Relaxed structures from a DFT study of P on W's site at the 1/2⟨111⟩ screw dislocation in W (Im-3m)

They can include metastable forms and reference structures, such as a clean host or a free molecule. Learned potentials proposed many of the starting structures, and made any amorphous part.

The defect in the dipole's cell (PW692), relaxed in PBEsol with the first 510 atoms held:
693
Lattice="27.0911 -24.573 1.3645 27.0911 24.573 -1.3645 0 0 8.1959" pbc="T T T"
W 27.739 21.22 -1.048
W 14.846 12.286 -0.56
W 38.057 12.286 -0.622
W 18.725 10.058 -0.394
W 34.188 10.056 -0.444
W 18.725 14.513 -0.394
W 34.188 14.516 -0.444
W 18.73 5.598 -0.292
W 22.596 7.825 -0.271
W 30.321 7.82 -0.297
W 26.46 10.053 -0.285
W 22.595 12.285 -0.315
W 30.324 12.285 -0.341
W 26.46 14.517 -0.285
W 22.596 16.746 -0.27
W 30.321 16.75 -0.297
W 30.312 3.35 -0.165
W 26.457 5.587 -0.202
W 26.457 18.983 -0.201
W 30.312 21.222 -0.164
W 18.73 1.13 -0.056
W 9.648 3.382 -0.082
W 22.593 3.359 -0.137
W 44.512 5.593 -0.102
W 26.447 1.117 -0.048
W 26.448 23.455 -0.047
W 40.648 3.377 0.072
W 9.663 7.834 0.073
W 34.16 -3.37 0.227
W 14.889 -1.138 0.218
W 38.027 -1.144 0.23
W 40.638 7.83 0.151
W 47.11 -3.366 0.29
W 13.558 5.616 0.33
W 13.552 10.061 0.293
W 4.501 -1.111 0.377
W 43.255 -1.134 0.372
W 50.966 -1.122 0.412
W 36.764 5.599 0.416
W 36.767 10.057 0.356
W 36.767 14.515 0.355
W 14.84 -5.6 0.491
W 8.349 1.134 0.536
W 47.103 1.11 0.531
W 17.436 7.83 0.506
W 32.897 7.823 0.546
W 17.432 12.285 0.46
W 32.9 12.285 0.502
W 32.897 16.749 0.546
W 38.052 -10.062 0.614
W 38.046 -5.617 0.577
W 4.494 3.365 0.618
W 21.306 10.056 0.584
W 29.036 10.053 0.603
W 25.172 12.285 0.616
W 21.306 14.514 0.584
W 29.035 14.518 0.603
W 13.577 1.143 0.677
W 36.715 1.137 0.689
W 17.444 3.369 0.681
W 32.885 3.353 0.693
W 21.307 5.595 0.679
W 29.031 5.586 0.688
W 25.172 7.822 0.658
W 25.172 16.748 0.659
W 21.307 18.976 0.68
W 29.031 18.985 0.689
W 10.966 -7.831 0.756
W 41.941 -7.835 0.835
W 10.956 -3.378 0.835
W 25.167 3.355 0.781
W 43.236 3.365 0.773
W 25.166 21.217 0.783
W 21.302 1.125 0.865
W 29.02 1.113 0.852
W 8.365 5.604 0.854
W 43.219 7.826 0.924
W 7.092 -5.594 1.009
W 41.956 -3.383 0.989
W 17.446 -1.116 1.026
W 32.874 -1.131 0.963
W 45.821 -5.601 1.074
W 39.346 1.143 1.141
W 12.257 3.415 1.137
W 39.347 5.603 1.138
W 12.257 7.837 1.137
W 39.348 10.059 1.138
W 32.874 -18.973 1.198
W 49.684 -3.36 1.23
W 7.067 -1.116 1.246
W 36.739 -3.383 1.285
W 45.821 -1.131 1.311
W 16.141 10.059 1.327
W 35.477 12.286 1.317
W 16.141 14.512 1.328
W 36.754 -7.834 1.438
W 13.556 -3.378 1.437
W 3.211 1.126 1.408
W 49.675 1.114 1.422
W 16.149 5.603 1.419
W 35.477 7.826 1.351
W 35.476 16.746 1.351
W 13.547 -12.287 1.528
W 36.758 -12.287 1.467
W 13.547 -7.831 1.515
W 35.459 3.365 1.501
W 20.017 7.828 1.501
W 23.884 10.054 1.53
W 31.611 10.053 1.461
W 20.015 12.285 1.454
W 27.748 12.285 1.518
W 23.884 14.516 1.531
W 31.611 14.518 1.461
W 20.017 16.743 1.502
W 10.935 1.141 1.594
W 41.98 1.137 1.584
W 7.069 3.37 1.591
W 45.81 3.354 1.582
W 23.882 5.591 1.617
W 31.605 5.588 1.551
W 27.747 7.82 1.56
W 27.747 16.75 1.561
W 23.882 18.98 1.618
W 31.605 18.983 1.552
W 40.643 -10.062 1.658
W 40.648 -5.617 1.696
W 16.163 1.133 1.737
W 31.592 1.111 1.744
W 20.019 3.365 1.655
W 27.739 3.351 1.683
W 27.739 21.22 1.684
W 9.673 -5.6 1.781
W 23.876 1.121 1.778
W 27.728 -23.452 1.859
W 44.527 -7.831 1.871
W 35.441 -1.134 1.903
W 10.956 5.617 1.943
W 41.931 5.599 1.859
W 41.928 10.058 1.919
W 23.865 -21.221 1.955
W 44.535 -3.37 2.048
W 40.669 -1.142 2.046
W 5.793 -3.355 2.058
W 16.145 -3.365 2.138
W 9.624 -1.138 2.056
W 38.057 7.83 2.124
W 38.057 12.286 2.11
W 35.455 -5.603 2.22
W 1.929 -1.114 2.218
W 48.393 -1.127 2.232
W 38.048 3.378 2.202
W 14.85 7.834 2.201
W 14.846 12.286 2.172
W 35.463 -14.513 2.311
W 5.783 1.13 2.329
W 52.247 1.117 2.321
W 18.725 10.058 2.338
W 34.188 10.056 2.288
W 18.725 14.513 2.338
W 34.188 14.516 2.288
W 44.537 1.116 2.394
W 14.865 3.382 2.354
W 48.383 3.351 2.439
W 18.73 5.598 2.44
W 34.182 5.592 2.377
W 30.321 7.82 2.435
W 26.46 10.053 2.447
W 22.595 12.285 2.417
W 30.324 12.285 2.391
W 26.46 14.517 2.447
W 30.321 16.75 2.435
W 39.348 -12.287 2.501
W 12.256 -10.059 2.502
W 39.347 -7.838 2.502
W 12.257 -5.603 2.502
W 39.347 -3.416 2.502
W 12.258 -1.144 2.499
W 26.457 5.587 2.53
W 22.596 7.825 2.461
W 22.596 16.746 2.462
W 26.457 18.983 2.531
W 34.158 1.115 2.613
W 9.648 3.382 2.65
W 22.593 3.359 2.595
W 30.312 3.35 2.567
W 44.512 5.593 2.63
W 30.312 21.222 2.568
W 18.73 1.13 2.676
W 26.447 1.117 2.684
W 26.448 23.455 2.685
W 43.239 -5.604 2.786
W 40.648 3.377 2.804
W 9.663 7.834 2.805
W 26.437 -21.217 2.856
W 8.368 -3.366 2.867
W 40.638 7.83 2.883
W 34.16 -3.37 2.959
W 47.11 -3.366 3.022
W 14.889 -1.138 2.95
W 38.027 -1.144 2.962
W 13.552 10.061 3.025
W 34.168 -16.743 3.132
W 4.501 -1.111 3.109
W 43.255 -1.134 3.104
W 50.966 -1.122 3.144
W 13.558 5.616 3.062
W 36.764 5.599 3.148
W 36.767 10.057 3.088
W 36.767 14.515 3.087
W 14.84 -5.6 3.223
W 17.436 7.83 3.238
W 17.432 12.285 3.192
W 32.9 12.285 3.234
W 38.052 -14.512 3.345
W 38.052 -10.062 3.346
W 38.046 -5.617 3.309
W 8.349 1.134 3.268
W 47.103 1.11 3.263
W 32.897 7.823 3.278
W 21.306 10.056 3.316
W 29.036 10.053 3.335
W 25.172 12.285 3.348
W 21.306 14.514 3.316
W 29.035 14.518 3.335
W 32.897 16.749 3.278
W 13.577 1.143 3.409
W 36.715 1.138 3.421
W 4.494 3.365 3.35
W 17.444 3.369 3.413
W 32.885 3.353 3.425
W 21.307 5.595 3.411
W 29.031 5.586 3.42
W 25.172 7.822 3.39
W 25.172 16.748 3.391
W 21.307 18.976 3.412
W 29.031 18.985 3.421
W 10.966 -7.831 3.488
W 25.167 3.355 3.513
W 43.236 3.365 3.505
W 25.166 21.217 3.515
W 41.941 -7.835 3.567
W 10.956 -3.378 3.567
W 21.302 1.125 3.597
W 29.02 1.113 3.584
W 8.365 5.604 3.586
W 7.092 -5.594 3.741
W 41.956 -3.383 3.721
W 32.874 -1.131 3.695
W 43.219 7.826 3.656
W 29.011 -21.213 3.774
W 45.821 -5.601 3.806
W 17.446 -1.116 3.758
W 32.874 -18.973 3.93
W 39.346 1.143 3.873
W 12.257 3.415 3.869
W 39.347 5.603 3.87
W 12.257 7.837 3.869
W 39.348 10.059 3.87
W 36.739 -3.383 4.017
W 49.684 -3.36 3.962
W 7.067 -1.116 3.978
W 45.821 -1.131 4.042
W 35.477 12.286 4.049
W 3.211 1.126 4.14
W 35.477 7.826 4.083
W 16.141 10.059 4.059
W 16.141 14.512 4.06
W 35.476 16.746 4.083
W 36.758 -12.287 4.199
W 13.547 -7.831 4.247
W 36.754 -7.834 4.17
W 13.556 -3.378 4.169
W 49.675 1.114 4.154
W 35.459 3.365 4.233
W 16.149 5.603 4.151
W 20.017 7.828 4.233
W 31.611 10.053 4.193
W 20.015 12.285 4.186
W 31.611 14.518 4.193
W 20.017 16.743 4.234
W 13.547 -12.287 4.26
W 10.935 1.141 4.326
W 41.98 1.137 4.316
W 7.069 3.37 4.323
W 45.811 3.354 4.314
W 23.882 5.591 4.349
W 31.605 5.588 4.283
W 27.747 7.82 4.292
W 23.884 10.054 4.262
W 27.748 12.285 4.25
W 23.884 14.516 4.263
W 27.747 16.75 4.293
W 31.605 18.983 4.283
W 40.643 -10.062 4.39
W 40.648 -5.617 4.428
W 20.019 3.365 4.387
W 27.739 3.351 4.415
W 23.882 18.98 4.35
W 27.739 21.22 4.416
W 9.673 -5.6 4.513
W 16.163 1.133 4.469
W 23.876 1.121 4.51
W 31.592 1.111 4.475
W 27.728 -23.452 4.591
W 44.527 -7.831 4.603
W 35.441 -1.134 4.635
W 41.931 5.599 4.591
W 23.865 -21.221 4.687
W 10.956 5.617 4.675
W 41.928 10.058 4.651
W 5.793 -3.355 4.79
W 44.535 -3.37 4.78
W 9.624 -1.138 4.788
W 40.669 -1.142 4.778
W 38.057 12.286 4.842
W 16.145 -3.365 4.87
W 38.048 3.378 4.934
W 14.85 7.834 4.933
W 38.057 7.83 4.856
W 14.846 12.286 4.904
W 35.463 -14.513 5.043
W 35.455 -5.603 4.952
W 1.929 -1.114 4.95
W 48.393 -1.127 4.964
W 34.188 10.056 5.02
W 34.188 14.516 5.02
W 5.783 1.13 5.061
W 44.537 1.116 5.126
W 52.247 1.117 5.053
W 14.865 3.382 5.086
W 34.182 5.592 5.109
W 18.725 10.058 5.07
W 22.595 12.285 5.149
W 30.324 12.285 5.123
W 18.725 14.513 5.07
W 39.348 -12.287 5.233
W 12.256 -10.059 5.234
W 39.347 -7.838 5.234
W 12.257 -5.603 5.234
W 39.347 -3.416 5.234
W 12.258 -1.144 5.231
W 48.383 3.351 5.171
W 18.73 5.598 5.172
W 22.596 7.825 5.193
W 30.321 7.82 5.167
W 26.46 10.053 5.179
W 26.46 14.517 5.179
W 22.596 16.746 5.194
W 30.321 16.75 5.167
W 34.158 1.115 5.345
W 22.593 3.359 5.327
W 30.312 3.35 5.299
W 26.457 5.587 5.262
W 26.457 18.983 5.263
W 30.312 21.222 5.3
W 18.73 1.13 5.408
W 26.447 1.117 5.416
W 9.648 3.382 5.382
W 44.512 5.593 5.362
W 26.448 23.455 5.417
W 43.239 -5.604 5.518
W 40.648 3.377 5.536
W 9.663 7.834 5.537
W 26.437 -21.217 5.588
W 8.368 -3.366 5.599
W 40.638 7.83 5.615
W 34.16 -3.37 5.691
W 14.889 -1.138 5.682
W 38.027 -1.144 5.694
W 47.11 -3.366 5.754
W 4.501 -1.111 5.841
W 43.255 -1.134 5.836
W 13.558 5.616 5.794
W 13.552 10.061 5.757
W 36.767 10.057 5.819
W 36.767 14.515 5.819
W 34.168 -16.743 5.864
W 50.966 -1.122 5.876
W 36.764 5.599 5.88
W 17.432 12.285 5.924
W 14.84 -5.6 5.955
W 38.046 -5.617 6.041
W 8.349 1.134 6
W 47.103 1.11 5.995
W 17.436 7.83 5.97
W 32.897 7.823 6.01
W 21.306 10.056 6.048
W 32.9 12.285 5.966
W 21.306 14.514 6.048
W 32.897 16.749 6.01
W 38.052 -14.512 6.077
W 38.052 -10.062 6.078
W 13.577 1.143 6.141
W 4.494 3.365 6.082
W 17.444 3.369 6.145
W 21.307 5.595 6.143
W 25.172 7.822 6.122
W 29.036 10.053 6.067
W 25.172 12.285 6.08
W 29.035 14.518 6.067
W 25.172 16.748 6.123
W 21.307 18.976 6.144
W 10.966 -7.831 6.22
W 36.715 1.138 6.153
W 25.167 3.355 6.245
W 32.885 3.353 6.157
W 43.236 3.365 6.237
W 29.031 5.586 6.152
W 29.031 18.985 6.153
W 25.166 21.217 6.247
W 41.941 -7.835 6.299
W 10.956 -3.378 6.299
W 21.302 1.125 6.329
W 29.02 1.113 6.316
W 8.365 5.604 6.318
W 32.874 -1.131 6.427
W 43.219 7.826 6.388
W 29.011 -21.213 6.506
W 7.092 -5.594 6.473
W 45.821 -5.601 6.538
W 41.956 -3.383 6.453
W 17.446 -1.116 6.49
W 39.346 1.143 6.604
W 12.257 3.415 6.601
W 39.347 5.603 6.602
W 12.257 7.837 6.601
W 39.348 10.059 6.602
W 32.874 -18.973 6.662
W 36.739 -3.383 6.749
W 49.684 -3.36 6.693
W 7.067 -1.116 6.71
W 45.821 -1.131 6.774
W 35.477 7.826 6.815
W 16.141 10.059 6.791
W 35.477 12.286 6.781
W 16.141 14.512 6.792
W 35.476 16.746 6.815
W 36.758 -12.287 6.931
W 36.754 -7.834 6.902
W 13.556 -3.378 6.901
W 3.211 1.126 6.872
W 49.675 1.114 6.886
W 16.149 5.603 6.883
W 31.611 10.053 6.925
W 20.015 12.285 6.918
W 31.611 14.518 6.926
W 13.547 -12.287 6.992
W 13.547 -7.831 6.979
W 41.98 1.137 7.048
W 35.459 3.365 6.965
W 45.81 3.354 7.046
W 31.605 5.588 7.015
W 20.017 7.828 6.965
W 27.747 7.82 7.024
W 23.884 10.054 6.994
W 27.748 12.285 6.982
W 23.884 14.516 6.995
W 20.017 16.743 6.966
W 27.747 16.75 7.025
W 31.605 18.983 7.016
W 40.643 -10.062 7.122
W 10.935 1.141 7.058
W 7.069 3.37 7.055
W 20.019 3.365 7.119
W 27.739 3.351 7.147
W 23.882 5.591 7.081
W 23.882 18.98 7.082
W 9.673 -5.6 7.245
W 40.648 -5.617 7.16
W 16.163 1.133 7.201
W 23.876 1.121 7.242
W 31.592 1.111 7.208
W 27.728 -23.452 7.323
W 44.527 -7.831 7.335
W 41.931 5.599 7.323
W 23.865 -21.221 7.419
W 35.441 -1.134 7.367
W 10.956 5.617 7.407
W 41.928 10.058 7.383
W 5.793 -3.355 7.522
W 44.535 -3.37 7.512
W 9.624 -1.138 7.52
W 40.669 -1.142 7.51
W 16.145 -3.365 7.602
W 38.057 7.83 7.588
W 35.455 -5.603 7.684
W 1.929 -1.114 7.682
W 48.393 -1.127 7.696
W 38.048 3.378 7.666
W 14.85 7.834 7.665
W 35.463 -14.513 7.775
W 5.783 1.13 7.793
W 52.247 1.117 7.785
W 14.865 3.382 7.819
W 34.182 5.592 7.841
W 44.537 1.116 7.858
W 48.383 3.351 7.903
W 39.348 -12.287 7.966
W 12.256 -10.059 7.966
W 39.347 -7.838 7.966
W 12.257 -5.603 7.966
W 39.347 -3.416 7.966
W 12.258 -1.144 7.963
W 34.158 1.115 8.077
W 43.239 -5.604 8.25
W 26.437 -21.217 8.32
W 8.368 -3.366 8.331
W 34.168 -16.743 8.596
W 38.052 -14.512 8.809
W 29.011 -21.213 9.238
W 18.72 -3.355 0.215
W 47.09 5.589 0.723
W 29.007 -3.365 1.041
W 25.157 -1.12 0.955
W 25.147 -18.982 1.108
W 25.147 -5.602 1.107
W 21.294 -3.356 1.074
W 21.285 -16.746 1.208
W 29.005 -16.742 1.175
W 25.144 -14.504 1.193
W 21.292 -12.279 1.249
W 28.998 -12.279 1.222
P 25.156 -10.051 1.191
W 21.296 -7.829 1.203
W 28.997 -7.833 1.176
W 32.871 -5.6 1.199
W 32.877 -14.513 1.301
W 17.421 -10.056 1.347
W 32.873 -10.059 1.302
W 17.424 -5.594 1.262
W 17.418 -14.515 1.351
W 20.012 -1.112 1.896
W 27.728 -1.123 1.86
W 27.721 -18.979 2.021
W 27.72 -5.594 2.02
W 23.866 -3.358 1.954
W 31.583 -3.367 1.983
W 23.859 -16.745 2.079
W 31.585 -16.743 2.137
W 27.719 -14.516 2.11
W 23.866 -12.269 2.119
W 27.697 -10.056 2.102
W 23.871 -7.844 2.07
W 31.581 -7.83 2.137
W 20.004 -5.593 2.086
W 19.997 -14.514 2.177
W 31.584 -12.284 2.184
W 19.994 -10.054 2.18
W 16.129 -12.286 2.321
W 35.464 -10.061 2.312
W 16.129 -7.827 2.288
W 22.585 -1.116 2.786
W 30.301 -1.128 2.773
W 22.581 -5.601 2.946
W 18.72 -3.356 2.946
W 26.436 -3.359 2.856
W 22.574 -18.984 2.951
W 30.296 -18.975 2.959
W 26.432 -16.746 2.981
W 22.576 -14.505 3.034
W 26.434 -12.292 3.037
W 26.432 -7.823 2.986
W 30.294 -5.598 2.958
W 18.708 -16.748 3.094
W 30.296 -14.514 3.055
W 18.706 -12.285 3.138
W 22.558 -10.055 3.051
W 30.283 -10.057 3.05
W 18.709 -7.824 3.092
W 34.167 -7.831 3.133
W 34.17 -12.286 3.179
W 14.839 -10.058 3.283
W 47.091 5.591 3.455
W 25.156 -1.12 3.687
W 25.147 -18.981 3.841
W 25.146 -5.591 3.838
W 21.293 -3.354 3.803
W 29.009 -3.363 3.775
W 21.284 -16.749 3.938
W 29.006 -16.743 3.91
W 25.143 -14.517 3.926
W 25.142 -10.056 3.921
W 21.283 -7.821 3.937
W 29.007 -7.827 3.908
W 32.872 -5.601 3.931
W 32.877 -14.513 4.033
W 21.279 -12.286 3.983
W 29.009 -12.286 3.956
W 32.876 -10.058 4.033
W 17.424 -5.593 3.995
W 17.418 -14.516 4.084
W 17.42 -10.056 4.082
W 20.013 -1.113 4.627
W 27.728 -1.123 4.591
W 27.716 -5.602 4.749
W 23.864 -3.358 4.684
W 31.584 -3.366 4.714
W 27.721 -18.98 4.753
W 23.856 -16.745 4.81
W 27.714 -14.507 4.84
W 23.859 -12.28 4.845
W 27.713 -10.056 4.829
W 23.86 -7.828 4.796
W 20.004 -5.59 4.817
W 31.586 -16.744 4.869
W 19.999 -14.517 4.909
W 31.584 -12.282 4.915
W 20.004 -10.054 4.909
W 31.582 -7.832 4.867
W 35.462 -10.06 5.043
W 16.128 -7.826 5.019
W 16.128 -12.286 5.053
W 22.585 -1.115 5.519
W 30.301 -1.128 5.506
W 26.438 -3.362 5.59
W 22.574 -18.985 5.684
W 30.296 -18.975 5.692
W 26.433 -16.743 5.715
W 26.429 -7.829 5.719
W 22.579 -5.596 5.682
W 30.29 -5.598 5.692
W 18.72 -3.355 5.679
W 18.707 -16.749 5.826
W 22.574 -14.508 5.771
W 30.292 -14.514 5.789
W 26.428 -12.28 5.767
W 22.575 -10.053 5.78
W 30.287 -10.057 5.787
W 18.711 -7.827 5.826
W 18.709 -12.282 5.871
W 34.171 -12.286 5.912
W 34.167 -7.83 5.866
W 14.839 -10.058 6.016
W 47.091 5.591 6.188
W 25.157 -1.121 6.418
W 21.294 -3.354 6.535
W 29.009 -3.362 6.506
W 25.147 -18.981 6.572
W 29.007 -16.745 6.641
W 29.007 -7.826 6.639
W 25.147 -5.588 6.568
W 21.285 -16.747 6.669
W 25.143 -14.516 6.656
W 21.281 -12.285 6.713
W 29.008 -12.286 6.686
W 25.144 -10.052 6.657
W 21.282 -7.821 6.666
W 17.423 -5.594 6.726
W 32.871 -5.6 6.662
W 17.418 -14.515 6.815
W 32.876 -14.513 6.764
W 17.419 -10.056 6.814
W 32.875 -10.059 6.764
W 27.728 -1.124 7.324
W 23.865 -3.354 7.419
W 31.583 -3.367 7.447
W 20.013 -1.113 7.36
W 27.721 -18.979 7.485
W 23.858 -16.748 7.544
W 23.853 -7.811 7.525
W 27.714 -5.604 7.487
W 31.585 -16.743 7.601
W 19.995 -14.516 7.643
W 27.712 -14.504 7.577
W 23.854 -12.287 7.578
W 31.586 -12.285 7.649
W 20.01 -10.054 7.645
W 27.723 -10.054 7.56
W 31.584 -7.83 7.601
W 20 -5.59 7.551
W 16.129 -12.286 7.786
W 35.462 -10.06 7.776
W 16.13 -7.827 7.752
W 30.302 -1.126 8.237
W 26.436 -3.361 8.321
W 22.585 -1.116 8.251
W 22.573 -18.984 8.415
W 30.297 -18.976 8.423
W 26.431 -16.743 8.446
W 26.423 -7.839 8.445
W 22.574 -5.587 8.412
W 30.292 -5.6 8.423
W 22.57 -14.516 8.5
W 30.293 -14.511 8.519
W 26.42 -12.265 8.494
W 22.596 -10.053 8.507
W 30.296 -10.057 8.518
W 18.708 -16.748 8.558
W 18.711 -12.284 8.602
W 34.17 -12.286 8.644
W 18.714 -7.825 8.557
W 34.166 -7.831 8.598
W 14.838 -10.058 8.748
